Relaxed structures from a DFT study of interstitial Al in Mo3Al (Pm-3n)

They can include metastable forms and reference structures, such as a clean host or a free molecule. Learned potentials proposed many of the starting structures, and made any amorphous part.

A periodic cell (Al33Mo96), relaxed in r2SCAN:
129
Lattice="9.8923 9.8923 0 9.8923 0 9.8923 9.8923 -9.8923 0" pbc="T T T"
Mo 7.398 -3.685 0.004
Mo 12.38 -3.721 0.011
Mo 7.441 -1.23 0
Mo 12.37 -1.238 0.001
Mo 17.316 -1.235 0.009
Al 5.029 -0.029 0.005
Al 9.904 0.01 0.009
Al 14.83 0 -0.001
Mo 12.364 1.234 0.006
Mo 12.361 3.708 0.002
Al 4.955 4.94 0.002
Al 9.893 4.939 0
Al 14.816 4.956 0.003
Mo 7.423 6.187 0.002
Mo 9.469 -7.172 1.156
Mo 4.957 -2.469 1.238
Mo 9.893 -2.456 1.244
Mo 14.849 -2.464 1.236
Mo 4.987 2.471 1.225
Mo 9.901 2.471 1.233
Mo 14.812 2.476 1.229
Mo 9.891 7.38 1.24
Al 11.377 -8.369 1.497
Mo 8.632 -4.895 2.482
Mo 11.119 -4.916 2.47
Mo 16.099 -4.942 2.476
Mo 13.642 -4.824 2.471
Al 17.322 -2.478 2.478
Al 7.419 -2.447 2.482
Al 12.355 -2.438 2.468
Mo 3.686 -0.001 2.473
Mo 6.173 0.012 2.486
Mo 8.657 0.001 2.478
Mo 11.127 0.007 2.471
Mo 13.602 0.002 2.468
Mo 16.073 -0.005 2.466
Mo 18.524 0.002 2.494
Al 7.46 2.469 2.462
Al 12.356 2.464 2.464
Al 17.192 2.481 2.538
Mo 8.659 4.933 2.475
Mo 11.124 4.922 2.475
Mo 13.604 4.923 2.479
Mo 16.058 4.979 2.475
Al 12.428 7.307 2.481
Mo 20.953 -0.397 2.704
Al 12.699 -7.102 2.797
Mo 14.968 -7.422 3.75
Mo 9.893 -2.464 3.718
Mo 14.852 -2.458 3.71
Mo 19.782 -2.53 3.742
Mo 9.897 2.468 3.709
Mo 14.814 2.479 3.712
Mo 19.78 2.474 3.683
Mo 14.849 7.43 3.723
Al 9.895 -4.938 4.94
Mo 12.37 -3.688 4.949
Mo 12.369 -1.235 4.932
Mo 17.314 -1.243 4.947
Al 9.895 0 4.939
Al 14.849 0.003 4.925
Mo 12.369 1.23 4.922
Mo 12.372 3.712 4.924
Mo 17.329 -6.181 4.959
Al 14.846 -4.94 4.951
Mo 17.315 -3.715 4.952
Mo 22.267 -1.259 4.993
Mo 7.421 -1.229 4.955
Al 19.759 0.005 5.021
Al 24.727 0.002 4.954
Mo 7.431 1.237 4.956
Mo 17.317 1.238 4.956
Mo 22.258 1.226 4.982
Mo 17.323 3.724 4.955
Al 9.897 4.926 4.955
Al 14.844 4.952 4.952
Mo 12.369 6.167 4.976
Mo 17.311 6.194 4.957
Mo 12.365 -6.144 5.068
Mo 14.844 -7.416 6.205
Mo 9.896 -2.47 6.187
Mo 14.847 -2.472 6.176
Mo 19.791 -2.492 6.204
Mo 9.89 2.466 6.18
Mo 14.87 2.476 6.166
Mo 19.797 2.486 6.17
Mo 14.85 7.419 6.194
Al 12.376 2.533 7.31
Al 17.308 -7.413 7.428
Mo 13.604 -4.934 7.433
Mo 16.07 -4.938 7.42
Mo 18.542 -4.944 7.42
Mo 21.024 -4.936 7.423
Al 12.372 -2.465 7.413
Al 17.315 -2.47 7.42
Al 22.268 -2.474 7.443
Mo 8.659 0.009 7.424
Mo 11.135 -0.003 7.381
Mo 13.638 -0.005 7.361
Mo 16.099 0.005 7.399
Mo 18.556 0.001 7.437
Mo 21.03 0 7.434
Mo 23.504 -0.001 7.428
Mo 25.972 0.002 7.422
Al 17.337 2.482 7.417
Mo 13.617 4.955 7.43
Mo 16.087 4.956 7.419
Mo 18.556 4.954 7.419
Mo 21.022 4.955 7.428
Al 17.321 7.428 7.428
Al 22.254 2.463 7.456
Mo 19.787 -7.397 8.63
Mo 14.842 -2.472 8.648
Mo 14.888 2.48 8.633
Mo 19.787 -2.453 8.661
Mo 24.74 -2.473 8.663
Mo 19.786 2.478 8.654
Mo 24.716 2.475 8.656
Mo 19.795 7.423 8.657
Mo 12.607 1.156 9.495
Mo 22.258 -6.209 9.89
Mo 17.248 -6.145 9.886
Al 19.79 -4.864 9.863
Mo 12.39 -1.266 9.891
Mo 17.33 1.244 9.891
Mo 27.161 1.241 9.889
Mo 17.323 3.719 9.891
Mo 22.252 6.179 9.887
Al 19.776 9.883 9.883

A periodic cell (Al33Mo96), relaxed in r2SCAN:
129
Lattice="9.8923 9.8923 0 9.8923 0 9.8923 9.8923 -9.8923 0" pbc="T T T"
Mo 7.366 -6.168 0.007
Al 14.845 -4.941 0.008
Mo 7.397 -3.705 0.008
Mo 12.357 -3.722 0.01
Mo 17.2 -1.262 0.015
Mo 7.482 -1.25 0.001
Mo 12.36 -1.25 0.008
Al 5.16 -0.128 0.034
Al 9.923 -0.004 0.016
Al 14.785 0.001 0.001
Mo 12.355 1.242 0.004
Mo 7.494 1.254 0.005
Mo 17.224 1.251 0.016
Mo 7.466 3.727 0.012
Mo 12.361 3.72 -0.001
Al 9.905 4.938 0.009
Mo 7.414 6.178 0.005
Mo 12.354 6.212 0.004
Al 11.282 -8.737 0.721
Mo 4.938 -2.489 1.242
Mo 9.89 -2.478 1.249
Mo 14.816 -2.485 1.242
Mo 5.042 2.486 1.236
Mo 9.902 2.473 1.246
Mo 14.804 2.478 1.229
Mo 9.623 -7.226 1.337
Mo 9.872 7.387 1.265
Mo 3.692 0.01 2.435
Al 12.387 -7.39 2.537
Mo 13.598 -4.959 2.473
Mo 16.077 -4.95 2.48
Mo 8.623 -4.908 2.492
Mo 11.104 -4.947 2.484
Al 7.409 -2.457 2.48
Al 12.351 -2.486 2.477
Al 17.296 -2.484 2.486
Mo 6.187 0.013 2.498
Mo 8.661 -0.001 2.485
Mo 11.123 -0.004 2.48
Mo 13.581 -0.008 2.474
Mo 16.046 -0.012 2.47
Mo 18.496 -0.004 2.511
Al 7.448 2.473 2.487
Al 12.349 2.476 2.46
Al 17.202 2.475 2.519
Mo 8.651 4.942 2.484
Mo 11.121 4.952 2.477
Mo 13.588 4.954 2.472
Mo 16.052 4.966 2.476
Al 12.365 7.407 2.479
Mo 20.948 -0.129 2.697
Mo 14.849 -7.428 3.713
Mo 9.887 -2.461 3.72
Mo 14.824 -2.485 3.708
Mo 19.767 -2.501 3.735
Mo 9.895 2.47 3.723
Mo 14.803 2.48 3.702
Mo 14.826 7.435 3.713
Mo 19.739 2.48 3.764
Al 14.83 -4.959 4.946
Mo 7.408 -1.23 4.949
Mo 12.358 -1.247 4.938
Al 14.843 -0.009 4.912
Al 24.71 0.003 4.943
Mo 12.363 1.228 4.919
Mo 12.365 3.722 4.918
Al 14.833 4.962 4.944
Mo 12.354 -6.181 4.96
Mo 17.305 -6.189 4.957
Al 19.777 -4.96 4.956
Al 9.885 -4.932 4.953
Mo 12.361 -3.716 4.953
Mo 17.302 -3.721 4.958
Mo 17.298 -1.251 4.951
Mo 22.249 -1.244 4.977
Al 9.9 0.004 4.954
Al 19.742 -0.006 5.028
Mo 7.414 1.237 4.957
Mo 17.297 1.237 4.955
Mo 22.245 1.23 4.974
Mo 17.308 3.728 4.954
Mo 12.356 6.18 4.958
Mo 17.302 6.198 4.952
Mo 14.883 2.484 6.133
Mo 14.83 -7.423 6.182
Mo 9.886 -2.465 6.187
Mo 14.844 -2.494 6.173
Mo 19.781 -2.49 6.198
Mo 9.87 2.467 6.194
Mo 19.8 2.481 6.197
Mo 14.829 7.428 6.185
Mo 13.64 -0.05 7.318
Al 12.35 2.524 7.282
Al 17.296 -7.427 7.44
Mo 16.067 -4.953 7.42
Mo 18.539 -4.964 7.427
Mo 13.597 -4.939 7.421
Mo 21.017 -4.949 7.426
Al 12.354 -2.469 7.424
Al 17.312 -2.484 7.424
Al 22.251 -2.48 7.433
Mo 8.633 0.001 7.382
Mo 16.114 0.006 7.391
Mo 18.559 -0.011 7.444
Mo 21.026 -0.003 7.437
Mo 23.486 -0.002 7.425
Mo 25.947 0 7.422
Al 17.387 2.481 7.403
Al 22.261 2.476 7.431
Mo 13.616 4.954 7.421
Mo 16.095 4.97 7.41
Mo 18.558 4.958 7.421
Mo 21.023 4.952 7.424
Al 17.3 7.428 7.425
Mo 11.139 0.016 7.453
Mo 14.835 -2.489 8.64
Mo 15.029 2.556 8.579
Mo 19.777 -7.428 8.681
Mo 19.787 -2.48 8.664
Mo 24.709 -2.484 8.658
Mo 19.806 2.477 8.668
Mo 24.71 2.475 8.651
Mo 19.772 7.381 8.655
Mo 13.138 1.36 9.437
Al 29.377 -0.195 9.809
Mo 22.246 -6.203 9.873
Al 19.763 -4.916 9.883
Mo 12.38 -1.2 9.891
Al 24.704 4.947 9.89

A periodic cell (Al33Mo96), relaxed in r2SCAN:
129
Lattice="9.8923 9.8923 0 9.8923 0 9.8923 9.8923 -9.8923 0" pbc="T T T"
Mo 12.366 -6.154 0.009
Al 14.809 -4.951 0.007
Mo 7.429 -3.702 -0.001
Mo 12.37 -3.689 0.005
Mo 7.441 -1.242 0.001
Mo 12.377 -1.231 0.001
Al 5.033 0.043 0.004
Al 9.912 -0.031 0.001
Mo 7.449 1.225 0.009
Mo 2.515 1.288 0.001
Mo 7.323 6.144 0.046
Mo 2.703 -1.164 0.127
Al 9.93 4.734 0.124
Al 9.812 -9.593 0.193
Mo 4.982 -2.465 1.242
Mo 9.904 -2.468 1.247
Mo 14.834 -2.466 1.245
Mo 9.898 2.411 1.247
Mo 4.955 2.486 1.248
Mo 14.846 2.484 1.227
Mo 9.895 7.405 1.197
Mo 9.911 -7.308 1.259
Al 12.382 -7.404 2.481
Mo 16.069 -4.952 2.491
Mo 8.662 -4.924 2.481
Mo 11.139 -4.924 2.482
Mo 13.605 -4.932 2.482
Al 7.438 -2.467 2.477
Al 12.373 -2.459 2.483
Al 17.32 -2.463 2.466
Mo 3.739 0.017 2.498
Mo 6.203 0.004 2.488
Mo 8.668 -0.002 2.477
Mo 11.145 0.003 2.474
Mo 13.617 0.005 2.458
Mo 16.083 0.006 2.462
Mo 18.551 0.012 2.509
Mo 21.054 0.02 2.503
Al 7.428 2.472 2.482
Al 12.376 2.484 2.454
Al 17.321 2.484 2.461
Mo 8.644 4.95 2.486
Mo 11.138 4.954 2.486
Mo 13.61 4.959 2.455
Mo 16.082 4.955 2.462
Al 12.375 7.42 2.483
Mo 14.854 -7.409 3.719
Mo 9.907 -2.465 3.719
Mo 14.849 -2.469 3.714
Mo 19.793 -2.462 3.677
Mo 9.905 2.495 3.702
Mo 14.849 2.482 3.692
Mo 19.794 2.478 3.712
Mo 14.854 7.428 3.71
Mo 12.377 -6.184 4.947
Al 9.905 -4.953 4.939
Al 19.787 -4.92 4.942
Mo 17.318 -3.704 4.937
Mo 7.43 -1.233 4.946
Mo 12.381 -1.212 4.944
Mo 17.32 -1.238 4.937
Mo 22.266 -1.229 4.938
Al 9.887 0.021 4.912
Al 14.849 0.007 4.929
Mo 17.318 1.227 4.932
Mo 22.272 1.241 4.947
Mo 12.389 1.27 4.905
Mo 12.373 3.733 4.923
Mo 17.306 3.689 4.92
Al 14.84 4.952 4.928
Mo 12.368 6.197 4.936
Mo 17.318 6.168 4.936
Al 14.853 -9.885 4.957
Mo 17.316 -6.175 4.95
Al 14.842 -4.938 4.956
Mo 12.369 -3.705 4.956
Al 19.798 -0.013 4.952
Mo 7.431 1.245 4.962
Mo 14.854 -7.412 6.187
Mo 9.878 -2.461 6.199
Mo 14.857 -2.462 6.178
Mo 19.788 -2.469 6.169
Mo 19.801 2.427 6.163
Mo 9.904 2.526 6.165
Mo 14.85 2.477 6.162
Mo 14.815 7.42 6.168
Mo 11.234 0.271 7.22
Mo 18.477 4.757 7.335
Al 17.336 -7.404 7.424
Mo 13.61 -4.957 7.425
Mo 16.078 -4.938 7.42
Mo 18.547 -4.925 7.415
Mo 21.018 -4.912 7.412
Al 12.434 -2.495 7.387
Al 17.327 -2.476 7.414
Al 22.249 -2.457 7.414
Mo 8.686 0.006 7.425
Mo 13.66 0.045 7.41
Mo 16.094 -0.015 7.408
Mo 18.565 -0.022 7.413
Mo 21.035 -0.01 7.416
Mo 23.511 -0.003 7.42
Mo 25.983 0.022 7.423
Al 17.299 2.399 7.408
Al 22.276 2.444 7.417
Al 12.416 2.583 7.415
Mo 16.029 4.902 7.406
Mo 21.024 4.851 7.404
Mo 13.599 4.982 7.41
Al 17.179 7.435 7.365
Mo 19.334 6.652 8.53
Mo 19.805 -7.333 8.639
Mo 19.793 -2.463 8.647
Mo 19.794 2.399 8.636
Mo 14.871 -2.46 8.66
Mo 24.707 -2.471 8.661
Al 10.622 -1.387 8.735
Mo 14.851 2.487 8.652
Mo 24.745 2.479 8.652
Mo 17.319 -6.163 9.89
Al 14.84 -4.925 9.887
Al 19.79 -4.894 9.889
Mo 27.24 -1.247 9.875
Al 24.743 -0.008 9.886
Mo 22.274 1.231 9.891
Mo 27.171 1.26 9.889
Mo 17.287 3.67 9.884
Mo 22.287 3.706 9.876
Mo 22.224 6.2 9.879
